Relaxed structures from a DFT study of the reaction SiHCl* → SiCl* + H* (decomposition of an adsorbed fragment; the group's H moves to a surface Ge atom that is bonded to its site) bridging neighbouring atoms of two dimers in one row (Ge and Ge) on otherwise clean Si(001)-2×1, with its top layer of Ge

They can include metastable forms and reference structures, such as a clean host or a free molecule. Learned potentials proposed many of the starting structures, and made any amorphous part.

A slab (ClGe16H35Si97), relaxed in r2SCAN+rVV10 with the first 64 atoms held:
149
Lattice="15.3748 0 0 0 15.3748 0 0 0 25" pbc="T T F"
H 1.922 0.789 6
H 5.766 0.789 6
H 9.609 0.789 6
H 13.453 0.789 6
H 1.922 3.055 6
H 5.766 3.055 6
H 9.609 3.055 6
H 13.453 3.055 6
H 1.922 4.633 6
H 5.766 4.633 6
H 9.609 4.633 6
H 13.453 4.633 6
H 1.922 6.899 6
H 5.766 6.899 6
H 9.609 6.899 6
H 13.453 6.899 6
H 1.922 8.476 6
H 5.766 8.476 6
H 9.609 8.476 6
H 13.453 8.476 6
H 1.922 10.742 6
H 5.766 10.742 6
H 9.609 10.742 6
H 13.453 10.742 6
H 1.922 12.32 6
H 5.766 12.32 6
H 9.609 12.32 6
H 13.453 12.32 6
H 1.922 14.586 6
H 5.766 14.586 6
H 9.609 14.586 6
H 13.453 14.586 6
Si 1.922 1.922 6.968
Si 5.766 1.922 6.968
Si 9.609 1.922 6.968
Si 13.453 1.922 6.968
Si 1.922 5.766 6.968
Si 5.766 5.766 6.968
Si 9.609 5.766 6.968
Si 13.453 5.766 6.968
Si 1.922 9.609 6.968
Si 5.766 9.609 6.968
Si 9.609 9.609 6.968
Si 13.453 9.609 6.968
Si 1.922 13.453 6.968
Si 5.766 13.453 6.968
Si 9.609 13.453 6.968
Si 13.453 13.453 6.968
Si 0 1.922 8.327
Si 3.844 1.922 8.327
Si 7.687 1.922 8.327
Si 11.531 1.922 8.327
Si 0 5.766 8.327
Si 3.844 5.766 8.327
Si 7.687 5.766 8.327
Si 11.531 5.766 8.327
Si 0 9.609 8.327
Si 3.844 9.609 8.327
Si 7.687 9.609 8.327
Si 11.531 9.609 8.327
Si 0 13.453 8.327
Si 3.844 13.453 8.327
Si 7.687 13.453 8.327
Si 11.531 13.453 8.327
Si 7.639 -0.001 9.694
Si 15.321 0 9.685
Si 3.892 3.846 9.691
Si 7.671 3.843 9.689
Si 11.56 3.849 9.701
Si 15.347 3.845 9.691
Si 3.855 7.681 9.678
Si 7.646 7.684 9.677
Si 11.568 7.673 9.665
Si 15.332 7.684 9.683
Si 3.889 11.538 9.675
Si 7.671 11.536 9.673
Si 11.595 11.543 9.667
Si 15.366 11.533 9.684
Si 3.865 15.372 9.695
Si 11.528 15.37 9.696
Si 9.615 7.652 10.924
Si 9.644 11.562 10.921
Si 1.897 0.001 10.964
Si 1.936 3.845 10.964
Si 9.606 3.857 11.002
Si 1.904 7.688 10.966
Si 1.948 11.534 10.965
Si 9.573 15.357 11.002
Si 13.421 0.004 11.12
Si 5.792 3.845 11.131
Si 13.459 3.85 11.136
Si 5.743 7.676 11.099
Si 13.44 7.674 11.115
Si 13.479 11.534 11.113
Si 5.779 11.552 11.099
Si 5.752 15.366 11.144
Si 9.715 9.608 12.146
Si 1.915 1.923 12.301
Si 9.597 1.919 12.324
Si 1.91 5.766 12.302
Si 9.597 5.787 12.342
Si 1.947 9.611 12.302
Si 9.545 13.423 12.339
Si 1.915 13.455 12.302
Si 5.756 9.612 12.445
Si 5.764 1.924 12.532
Si 13.44 1.92 12.527
Si 5.755 5.776 12.531
Si 13.42 5.769 12.543
Si 13.491 9.607 12.491
Si 13.453 13.453 12.513
Si 5.78 13.44 12.554
Si 7.855 9.617 13.48
Si 11.468 9.602 13.699
Si 0.067 1.795 13.795
Si 7.754 1.797 13.823
Si 3.761 2.053 13.797
Si 11.447 2.055 13.821
Si 3.756 5.637 13.795
Si 11.406 5.693 13.826
Si 0.06 5.9 13.796
Si 0.095 9.48 13.786
Si 3.802 9.742 13.793
Si 3.764 13.323 13.793
Si 11.436 13.409 13.768
Si 0.069 13.583 13.8
Si 7.73 5.864 13.861
Si 7.758 13.485 13.897
Ge 2.903 -0.001 14.607
Ge 10.527 0.036 14.649
Ge 0.925 3.849 14.605
Ge 2.921 7.697 14.603
Ge 0.941 11.533 14.603
Ge 8.664 3.824 14.674
Ge 10.886 7.707 15.002
Ge 8.399 7.88 15.04
Ge 8.326 11.388 15.022
Ge 10.818 11.47 15.018
Ge 0.521 0.004 15.41
Ge 3.307 3.845 15.411
Ge 11.045 3.865 15.421
Ge 0.537 7.693 15.407
Ge 3.326 11.532 15.407
Ge 8.159 15.359 15.437
H 6.033 9.586 16.345
H 11.425 7.784 16.439
H 11.407 11.46 16.434
Si 7.517 9.62 16.495
Cl 7.931 9.625 18.517

A slab (ClGe16H33Si97), relaxed in r2SCAN+rVV10 with the first 64 atoms held:
147
Lattice="15.3748 0 0 0 15.3748 0 0 0 25" pbc="T T F"
H 1.922 0.789 6
H 5.766 0.789 6
H 9.609 0.789 6
H 13.453 0.789 6
H 1.922 3.055 6
H 5.766 3.055 6
H 9.609 3.055 6
H 13.453 3.055 6
H 1.922 4.633 6
H 5.766 4.633 6
H 9.609 4.633 6
H 13.453 4.633 6
H 1.922 6.899 6
H 5.766 6.899 6
H 9.609 6.899 6
H 13.453 6.899 6
H 1.922 8.476 6
H 5.766 8.476 6
H 9.609 8.476 6
H 13.453 8.476 6
H 1.922 10.742 6
H 5.766 10.742 6
H 9.609 10.742 6
H 13.453 10.742 6
H 1.922 12.32 6
H 5.766 12.32 6
H 9.609 12.32 6
H 13.453 12.32 6
H 1.922 14.586 6
H 5.766 14.586 6
H 9.609 14.586 6
H 13.453 14.586 6
Si 1.922 1.922 6.968
Si 5.766 1.922 6.968
Si 9.609 1.922 6.968
Si 13.453 1.922 6.968
Si 1.922 5.766 6.968
Si 5.766 5.766 6.968
Si 9.609 5.766 6.968
Si 13.453 5.766 6.968
Si 1.922 9.609 6.968
Si 5.766 9.609 6.968
Si 9.609 9.609 6.968
Si 13.453 9.609 6.968
Si 1.922 13.453 6.968
Si 5.766 13.453 6.968
Si 9.609 13.453 6.968
Si 13.453 13.453 6.968
Si 0 1.922 8.327
Si 3.844 1.922 8.327
Si 7.687 1.922 8.327
Si 11.531 1.922 8.327
Si 0 5.766 8.327
Si 3.844 5.766 8.327
Si 7.687 5.766 8.327
Si 11.531 5.766 8.327
Si 0 9.609 8.327
Si 3.844 9.609 8.327
Si 7.687 9.609 8.327
Si 11.531 9.609 8.327
Si 0 13.453 8.327
Si 3.844 13.453 8.327
Si 7.687 13.453 8.327
Si 11.531 13.453 8.327
Si 15.324 0.001 9.683
Si 3.891 3.845 9.689
Si 7.669 3.843 9.687
Si 11.562 3.848 9.699
Si 15.349 3.845 9.689
Si 3.852 7.68 9.675
Si 7.649 7.686 9.68
Si 11.564 7.676 9.669
Si 15.331 7.684 9.682
Si 3.888 11.538 9.674
Si 7.675 11.535 9.677
Si 11.593 11.543 9.67
Si 15.366 11.532 9.683
Si 3.864 15.373 9.693
Si 7.641 15.372 9.695
Si 11.528 15.37 9.697
Si 9.614 7.662 10.939
Si 9.646 11.562 10.935
Si 1.899 0.001 10.964
Si 1.937 3.844 10.964
Si 9.606 3.855 10.994
Si 1.903 7.686 10.966
Si 1.948 11.533 10.965
Si 9.574 15.354 11.008
Si 13.425 0.007 11.115
Si 5.791 3.842 11.128
Si 13.462 3.849 11.132
Si 5.739 7.671 11.092
Si 13.439 7.674 11.115
Si 13.48 11.535 11.112
Si 5.779 11.553 11.097
Si 5.751 15.368 11.14
Si 9.707 9.619 12.18
Si 1.917 1.923 12.301
Si 9.6 1.922 12.322
Si 1.91 5.764 12.302
Si 9.602 5.783 12.335
Si 1.944 9.61 12.301
Si 1.918 13.455 12.301
Si 5.74 9.607 12.433
Si 9.548 13.418 12.356
Si 5.764 1.924 12.53
Si 13.443 1.922 12.524
Si 5.751 5.772 12.524
Si 13.424 5.766 12.54
Si 13.49 9.607 12.491
Si 5.776 13.444 12.547
Si 13.466 13.458 12.504
Si 7.822 9.618 13.489
Si 11.482 9.614 13.727
Si 0.069 1.795 13.794
Si 7.756 1.793 13.819
Si 3.763 2.052 13.797
Si 11.451 2.058 13.814
Si 3.756 5.634 13.794
Si 11.411 5.684 13.82
Si 0.061 5.899 13.796
Si 7.73 5.851 13.844
Si 0.094 9.48 13.787
Si 3.797 9.738 13.793
Si 3.766 13.323 13.793
Si 11.462 13.409 13.77
Si 0.074 13.584 13.799
Si 7.746 13.496 13.893
Ge 10.545 0.033 14.637
Ge 0.925 3.849 14.605
Ge 2.919 7.693 14.604
Ge 0.942 11.532 14.604
Ge 2.905 15.373 14.606
Ge 8.668 3.818 14.671
Ge 10.9 7.696 14.999
Ge 8.391 7.866 15.011
Ge 8.267 11.398 15.013
Ge 10.814 11.49 15.045
Ge 0.522 0.004 15.41
Ge 3.308 3.843 15.411
Ge 11.05 3.862 15.421
Ge 0.534 7.692 15.407
Ge 3.33 11.529 15.407
Ge 8.175 15.362 15.433
H 11.4 7.757 16.449
Si 7.606 9.611 16.572
Cl 8.715 9.643 18.333

A slab (ClGe16H33Si97), relaxed in r2SCAN+rVV10 with the first 64 atoms held:
147
Lattice="15.3748 0 0 0 15.3748 0 0 0 25" pbc="T T F"
H 1.922 0.789 6
H 5.766 0.789 6
H 9.609 0.789 6
H 13.453 0.789 6
H 1.922 3.055 6
H 5.766 3.055 6
H 9.609 3.055 6
H 13.453 3.055 6
H 1.922 4.633 6
H 5.766 4.633 6
H 9.609 4.633 6
H 13.453 4.633 6
H 1.922 6.899 6
H 5.766 6.899 6
H 9.609 6.899 6
H 13.453 6.899 6
H 1.922 8.476 6
H 5.766 8.476 6
H 9.609 8.476 6
H 13.453 8.476 6
H 1.922 10.742 6
H 5.766 10.742 6
H 9.609 10.742 6
H 13.453 10.742 6
H 1.922 12.32 6
H 5.766 12.32 6
H 9.609 12.32 6
H 13.453 12.32 6
H 1.922 14.586 6
H 5.766 14.586 6
H 9.609 14.586 6
H 13.453 14.586 6
Si 1.922 1.922 6.968
Si 5.766 1.922 6.968
Si 9.609 1.922 6.968
Si 13.453 1.922 6.968
Si 1.922 5.766 6.968
Si 5.766 5.766 6.968
Si 9.609 5.766 6.968
Si 13.453 5.766 6.968
Si 1.922 9.609 6.968
Si 5.766 9.609 6.968
Si 9.609 9.609 6.968
Si 13.453 9.609 6.968
Si 1.922 13.453 6.968
Si 5.766 13.453 6.968
Si 9.609 13.453 6.968
Si 13.453 13.453 6.968
Si 0 1.922 8.327
Si 3.844 1.922 8.327
Si 7.687 1.922 8.327
Si 11.531 1.922 8.327
Si 0 5.766 8.327
Si 3.844 5.766 8.327
Si 7.687 5.766 8.327
Si 11.531 5.766 8.327
Si 0 9.609 8.327
Si 3.844 9.609 8.327
Si 7.687 9.609 8.327
Si 11.531 9.609 8.327
Si 0 13.453 8.327
Si 3.844 13.453 8.327
Si 7.687 13.453 8.327
Si 11.531 13.453 8.327
Si 15.319 0.001 9.683
Si 3.892 3.845 9.688
Si 7.67 3.843 9.684
Si 11.571 3.846 9.692
Si 15.358 3.843 9.684
Si 3.856 7.684 9.679
Si 7.652 7.688 9.685
Si 11.562 7.68 9.671
Si 15.329 7.685 9.68
Si 3.888 11.536 9.68
Si 7.673 11.533 9.68
Si 11.584 11.536 9.679
Si 15.361 11.535 9.677
Si 3.862 15.372 9.693
Si 7.639 15.373 9.694
Si 11.529 15.372 9.693
Si 1.894 0.006 10.962
Si 1.941 3.848 10.966
Si 9.614 3.845 10.98
Si 1.902 7.69 10.962
Si 9.614 7.679 10.953
Si 1.939 11.541 10.958
Si 9.631 11.55 10.955
Si 9.575 15.355 11
Si 13.42 0.002 11.114
Si 5.792 3.838 11.126
Si 13.474 3.841 11.119
Si 5.746 7.681 11.106
Si 13.438 7.68 11.113
Si 5.783 11.546 11.108
Si 13.482 11.537 11.109
Si 5.749 15.365 11.141
Si 9.741 9.616 12.238
Si 1.919 1.926 12.301
Si 9.608 1.92 12.316
Si 1.919 5.77 12.303
Si 9.631 5.774 12.31
Si 1.931 9.619 12.287
Si 1.907 13.461 12.298
Si 9.574 13.428 12.352
Si 5.765 1.92 12.532
Si 13.446 1.92 12.516
Si 5.741 5.771 12.519
Si 13.447 5.757 12.514
Si 5.728 9.611 12.475
Si 13.471 9.611 12.488
Si 13.432 13.458 12.504
Si 5.769 13.438 12.552
Si 7.82 9.593 13.562
Si 0.068 1.796 13.792
Si 7.761 1.767 13.816
Si 11.456 2.035 13.807
Si 3.763 2.057 13.8
Si 3.756 5.643 13.806
Si 11.448 5.66 13.79
Si 7.747 5.779 13.795
Si 0.068 5.899 13.791
Si 0.078 9.48 13.77
Si 11.5 9.735 13.771
Si 3.757 9.756 13.794
Si 3.751 13.33 13.791
Si 11.452 13.3 13.8
Si 0.048 13.595 13.781
Si 7.756 13.516 13.872
Ge 2.898 0.005 14.604
Ge 0.927 3.848 14.604
Ge 2.905 7.702 14.608
Ge 0.902 11.542 14.575
Ge 10.592 15.351 14.608
Ge 8.696 3.773 14.667
Ge 11.046 7.711 14.933
Ge 8.586 11.48 14.916
Ge 8.56 7.719 14.957
Ge 0.514 0.002 15.403
Ge 3.309 3.847 15.416
Ge 11.078 3.85 15.413
Ge 0.518 7.699 15.403
Ge 3.27 11.545 15.399
Ge 11.1 11.49 15.419
Ge 8.217 15.353 15.426
Si 7.708 9.582 16.185
H 11.46 7.72 16.413
Cl 5.698 9.341 16.67

A slab (ClGe16H33Si97), relaxed in r2SCAN+rVV10 with the first 64 atoms held:
147
Lattice="15.3748 0 0 0 15.3748 0 0 0 25" pbc="T T F"
H 1.922 0.789 6
H 5.766 0.789 6
H 9.609 0.789 6
H 13.453 0.789 6
H 1.922 3.055 6
H 5.766 3.055 6
H 9.609 3.055 6
H 13.453 3.055 6
H 1.922 4.633 6
H 5.766 4.633 6
H 9.609 4.633 6
H 13.453 4.633 6
H 1.922 6.899 6
H 5.766 6.899 6
H 9.609 6.899 6
H 13.453 6.899 6
H 1.922 8.476 6
H 5.766 8.476 6
H 9.609 8.476 6
H 13.453 8.476 6
H 1.922 10.742 6
H 5.766 10.742 6
H 9.609 10.742 6
H 13.453 10.742 6
H 1.922 12.32 6
H 5.766 12.32 6
H 9.609 12.32 6
H 13.453 12.32 6
H 1.922 14.586 6
H 5.766 14.586 6
H 9.609 14.586 6
H 13.453 14.586 6
Si 1.922 1.922 6.968
Si 5.766 1.922 6.968
Si 9.609 1.922 6.968
Si 13.453 1.922 6.968
Si 1.922 5.766 6.968
Si 5.766 5.766 6.968
Si 9.609 5.766 6.968
Si 13.453 5.766 6.968
Si 1.922 9.609 6.968
Si 5.766 9.609 6.968
Si 9.609 9.609 6.968
Si 13.453 9.609 6.968
Si 1.922 13.453 6.968
Si 5.766 13.453 6.968
Si 9.609 13.453 6.968
Si 13.453 13.453 6.968
Si 0 1.922 8.327
Si 3.844 1.922 8.327
Si 7.687 1.922 8.327
Si 11.531 1.922 8.327
Si 0 5.766 8.327
Si 3.844 5.766 8.327
Si 7.687 5.766 8.327
Si 11.531 5.766 8.327
Si 0 9.609 8.327
Si 3.844 9.609 8.327
Si 7.687 9.609 8.327
Si 11.531 9.609 8.327
Si 0 13.453 8.327
Si 3.844 13.453 8.327
Si 7.687 13.453 8.327
Si 11.531 13.453 8.327
Si 3.863 -0.001 9.691
Si 15.325 0.003 9.679
Si 3.895 3.846 9.69
Si 7.677 3.843 9.69
Si 11.569 3.847 9.697
Si 15.355 3.844 9.688
Si 3.855 7.684 9.681
Si 7.646 7.688 9.681
Si 11.56 7.68 9.673
Si 15.33 7.684 9.677
Si 3.887 11.536 9.68
Si 7.672 11.531 9.68
Si 11.58 11.536 9.679
Si 15.358 11.534 9.679
Si 7.638 15.373 9.691
Si 11.534 15.372 9.687
Si 9.602 7.658 10.946
Si 1.898 0.008 10.962
Si 9.62 3.849 10.997
Si 1.942 3.85 10.966
Si 1.9 7.689 10.963
Si 1.937 11.541 10.959
Si 9.63 11.525 10.958
Si 9.58 15.358 10.986
Si 5.75 -0.001 11.139
Si 13.427 0.012 11.106
Si 5.796 3.847 11.129
Si 13.47 3.851 11.128
Si 5.744 7.679 11.107
Si 13.443 7.673 11.109
Si 5.782 11.544 11.109
Si 13.473 11.529 11.111
Si 9.74 9.582 12.239
Si 1.921 1.928 12.301
Si 9.607 1.908 12.318
Si 1.917 5.771 12.306
Si 9.643 5.778 12.334
Si 1.93 9.619 12.288
Si 9.562 13.424 12.32
Si 1.909 13.462 12.295
Si 5.769 1.929 12.534
Si 13.451 1.922 12.516
Si 5.754 5.778 12.531
Si 13.423 5.765 12.53
Si 5.728 9.608 12.476
Si 13.471 9.602 12.488
Si 5.761 13.445 12.542
Si 13.459 13.464 12.487
Si 7.821 9.599 13.564
Si 11.455 13.416 13.745
Si 0.072 1.801 13.793
Si 7.767 1.8 13.817
Si 3.766 2.064 13.801
Si 11.462 2.056 13.812
Si 3.76 5.647 13.805
Si 7.755 5.823 13.827
Si 11.44 5.792 13.829
Si 0.058 5.904 13.787
Si 0.077 9.474 13.772
Si 11.502 9.46 13.77
Si 3.756 9.753 13.794
Si 3.749 13.334 13.791
Si 0.058 13.599 13.786
Si 7.752 13.557 13.85
Ge 2.902 0.012 14.604
Ge 10.547 0.04 14.641
Ge 0.924 3.857 14.603
Ge 2.901 7.701 14.612
Ge 0.902 11.537 14.572
Ge 8.717 3.813 14.661
Ge 8.724 7.737 14.94
Ge 8.428 11.497 14.945
Ge 10.924 11.438 14.971
Ge 0.519 0.009 15.407
Ge 8.172 0.002 15.44
Ge 3.306 3.853 15.416
Ge 11.089 3.901 15.368
Ge 0.513 7.695 15.407
Ge 11.218 7.668 15.385
Ge 3.269 11.546 15.396
Si 7.718 9.535 16.183
H 11.393 11.497 16.433
Cl 5.702 9.355 16.659

A slab (ClGe16H35Si97), relaxed in r2SCAN+rVV10 with the first 64 atoms held:
149
Lattice="15.3748 0 0 0 15.3748 0 0 0 25" pbc="T T F"
H 1.922 0.789 6
H 5.766 0.789 6
H 9.609 0.789 6
H 13.453 0.789 6
H 1.922 3.055 6
H 5.766 3.055 6
H 9.609 3.055 6
H 13.453 3.055 6
H 1.922 4.633 6
H 5.766 4.633 6
H 9.609 4.633 6
H 13.453 4.633 6
H 1.922 6.899 6
H 5.766 6.899 6
H 9.609 6.899 6
H 13.453 6.899 6
H 1.922 8.476 6
H 5.766 8.476 6
H 9.609 8.476 6
H 13.453 8.476 6
H 1.922 10.742 6
H 5.766 10.742 6
H 9.609 10.742 6
H 13.453 10.742 6
H 1.922 12.32 6
H 5.766 12.32 6
H 9.609 12.32 6
H 13.453 12.32 6
H 1.922 14.586 6
H 5.766 14.586 6
H 9.609 14.586 6
H 13.453 14.586 6
Si 1.922 1.922 6.968
Si 5.766 1.922 6.968
Si 9.609 1.922 6.968
Si 13.453 1.922 6.968
Si 1.922 5.766 6.968
Si 5.766 5.766 6.968
Si 9.609 5.766 6.968
Si 13.453 5.766 6.968
Si 1.922 9.609 6.968
Si 5.766 9.609 6.968
Si 9.609 9.609 6.968
Si 13.453 9.609 6.968
Si 1.922 13.453 6.968
Si 5.766 13.453 6.968
Si 9.609 13.453 6.968
Si 13.453 13.453 6.968
Si 0 1.922 8.327
Si 3.844 1.922 8.327
Si 7.687 1.922 8.327
Si 11.531 1.922 8.327
Si 0 5.766 8.327
Si 3.844 5.766 8.327
Si 7.687 5.766 8.327
Si 11.531 5.766 8.327
Si 0 9.609 8.327
Si 3.844 9.609 8.327
Si 7.687 9.609 8.327
Si 11.531 9.609 8.327
Si 0 13.453 8.327
Si 3.844 13.453 8.327
Si 7.687 13.453 8.327
Si 11.531 13.453 8.327
Si 15.319 0.001 9.684
Si 3.894 3.846 9.692
Si 7.67 3.843 9.69
Si 11.56 3.849 9.702
Si 15.35 3.845 9.69
Si 3.857 7.681 9.679
Si 7.645 7.684 9.678
Si 11.568 7.672 9.664
Si 15.334 7.684 9.681
Si 3.889 11.539 9.677
Si 7.668 11.536 9.673
Si 11.595 11.544 9.666
Si 15.367 11.534 9.682
Si 3.865 15.371 9.696
Si 7.636 15.373 9.695
Si 11.523 15.37 9.696
Si 9.615 7.65 10.922
Si 9.643 11.563 10.918
Si 1.895 0.005 10.962
Si 1.938 3.848 10.966
Si 9.606 3.855 11.002
Si 1.905 7.691 10.966
Si 1.946 11.536 10.965
Si 9.569 15.353 11.006
Si 13.418 0.005 11.116
Si 5.794 3.847 11.136
Si 13.462 3.848 11.132
Si 5.744 7.677 11.104
Si 13.441 7.672 11.11
Si 13.48 11.535 11.108
Si 5.78 11.55 11.105
Si 5.752 15.364 11.149
Si 9.709 9.608 12.136
Si 1.916 1.926 12.301
Si 9.596 1.917 12.325
Si 1.915 5.77 12.304
Si 9.598 5.785 12.342
Si 1.948 9.614 12.301
Si 9.537 13.417 12.346
Si 1.909 13.46 12.3
Si 5.762 1.923 12.534
Si 13.442 1.92 12.525
Si 5.759 5.778 12.539
Si 13.428 5.766 12.538
Si 5.755 9.612 12.454
Si 13.492 9.605 12.481
Si 13.448 13.456 12.506
Si 5.779 13.437 12.563
Si 7.859 9.611 13.484
Si 11.471 9.602 13.681
Si 0.067 1.797 13.795
Si 7.753 1.79 13.827
Si 3.76 2.057 13.8
Si 11.449 2.052 13.819
Si 3.758 5.644 13.801
Si 11.416 5.683 13.816
Si 0.064 5.902 13.796
Si 0.091 9.477 13.78
Si 3.794 9.749 13.798
Si 3.756 13.328 13.792
Si 11.434 13.405 13.766
Si 0.059 13.591 13.792
Si 7.739 5.856 13.87
Si 7.756 13.471 13.917
Ge 2.9 0.003 14.607
Ge 10.528 0.033 14.646
Ge 0.926 3.851 14.606
Ge 2.922 7.705 14.613
Ge 0.922 11.537 14.583
Ge 8.67 3.813 14.677
Ge 10.909 7.702 14.98
Ge 8.421 7.881 15.034
Ge 8.322 11.358 15.042
Ge 10.821 11.461 15.01
Ge 0.515 0.005 15.409
Ge 3.307 3.85 15.414
Ge 11.054 3.862 15.418
Ge 0.532 7.696 15.409
Ge 3.293 11.541 15.401
Ge 8.163 15.355 15.442
H 11.451 7.787 16.417
H 11.423 11.444 16.424
Si 7.77 9.581 16.656
Cl 5.743 9.455 17.06
H 8.442 9.593 17.986

A slab (ClGe16H33Si97), relaxed in r2SCAN+rVV10 with the first 64 atoms held:
147
Lattice="15.3748 0 0 0 15.3748 0 0 0 25" pbc="T T F"
H 1.922 0.789 6
H 5.766 0.789 6
H 9.609 0.789 6
H 13.453 0.789 6
H 1.922 3.055 6
H 5.766 3.055 6
H 9.609 3.055 6
H 13.453 3.055 6
H 1.922 4.633 6
H 5.766 4.633 6
H 9.609 4.633 6
H 13.453 4.633 6
H 1.922 6.899 6
H 5.766 6.899 6
H 9.609 6.899 6
H 13.453 6.899 6
H 1.922 8.476 6
H 5.766 8.476 6
H 9.609 8.476 6
H 13.453 8.476 6
H 1.922 10.742 6
H 5.766 10.742 6
H 9.609 10.742 6
H 13.453 10.742 6
H 1.922 12.32 6
H 5.766 12.32 6
H 9.609 12.32 6
H 13.453 12.32 6
H 1.922 14.586 6
H 5.766 14.586 6
H 9.609 14.586 6
H 13.453 14.586 6
Si 1.922 1.922 6.968
Si 5.766 1.922 6.968
Si 9.609 1.922 6.968
Si 13.453 1.922 6.968
Si 1.922 5.766 6.968
Si 5.766 5.766 6.968
Si 9.609 5.766 6.968
Si 13.453 5.766 6.968
Si 1.922 9.609 6.968
Si 5.766 9.609 6.968
Si 9.609 9.609 6.968
Si 13.453 9.609 6.968
Si 1.922 13.453 6.968
Si 5.766 13.453 6.968
Si 9.609 13.453 6.968
Si 13.453 13.453 6.968
Si 0 1.922 8.327
Si 3.844 1.922 8.327
Si 7.687 1.922 8.327
Si 11.531 1.922 8.327
Si 0 5.766 8.327
Si 3.844 5.766 8.327
Si 7.687 5.766 8.327
Si 11.531 5.766 8.327
Si 0 9.609 8.327
Si 3.844 9.609 8.327
Si 7.687 9.609 8.327
Si 11.531 9.609 8.327
Si 0 13.453 8.327
Si 3.844 13.453 8.327
Si 7.687 13.453 8.327
Si 11.531 13.453 8.327
Si 3.862 -0.002 9.691
Si 7.637 -0.001 9.692
Si 15.321 0.002 9.682
Si 3.891 3.845 9.688
Si 7.67 3.842 9.686
Si 11.567 3.846 9.695
Si 15.354 3.844 9.688
Si 3.858 7.684 9.681
Si 7.645 7.686 9.681
Si 11.561 7.678 9.671
Si 15.333 7.684 9.681
Si 3.893 11.535 9.681
Si 7.672 11.534 9.68
Si 11.587 11.54 9.674
Si 15.365 11.534 9.68
Si 11.528 15.372 9.692
Si 9.608 7.661 10.941
Si 9.638 11.554 10.944
Si 1.896 0.006 10.961
Si 1.94 3.848 10.966
Si 9.612 3.847 10.986
Si 1.905 7.691 10.965
Si 1.945 11.537 10.963
Si 9.574 15.356 10.995
Si 13.422 0.008 11.112
Si 5.79 3.842 11.125
Si 13.467 3.846 11.127
Si 5.745 7.682 11.109
Si 13.44 7.673 11.11
Si 5.786 11.542 11.115
Si 13.479 11.535 11.108
Si 5.747 15.368 11.137
Si 9.698 9.61 12.196
Si 1.917 1.925 12.301
Si 9.6 1.917 12.315
Si 1.917 5.771 12.304
Si 9.616 5.771 12.323
Si 1.943 9.616 12.297
Si 9.546 13.426 12.345
Si 1.911 13.461 12.296
Si 5.762 1.923 12.528
Si 13.444 1.92 12.522
Si 5.748 5.771 12.521
Si 13.435 5.762 12.53
Si 5.756 9.607 12.485
Si 13.494 9.607 12.483
Si 5.77 13.446 12.547
Si 13.458 13.459 12.498
Si 7.844 9.598 13.575
Si 11.49 9.6 13.71
Si 0.068 1.796 13.794
Si 7.755 1.784 13.813
Si 3.763 2.059 13.798
Si 11.45 2.052 13.809
Si 3.759 5.646 13.801
Si 11.428 5.669 13.804
Si 7.74 5.821 13.818
Si 0.066 5.901 13.795
Si 0.091 9.476 13.781
Si 3.782 9.752 13.798
Si 3.755 13.333 13.789
Si 11.455 13.412 13.764
Si 0.063 13.594 13.789
Si 7.746 13.512 13.876
Ge 2.901 0.008 14.604
Ge 10.538 0.033 14.641
Ge 0.928 3.85 14.603
Ge 2.921 7.705 14.617
Ge 0.92 11.538 14.581
Ge 8.669 3.803 14.666
Ge 10.929 7.677 14.981
Ge 8.444 7.776 15.036
Ge 8.299 11.445 15.039
Ge 10.807 11.481 15.003
Ge 0.518 0.005 15.409
Ge 3.309 3.85 15.412
Ge 11.056 3.857 15.413
Ge 0.53 7.694 15.411
Ge 3.291 11.545 15.399
Ge 8.163 15.361 15.434
H 11.456 7.736 16.423
Si 7.775 9.563 16.603
Cl 5.707 9.388 16.881
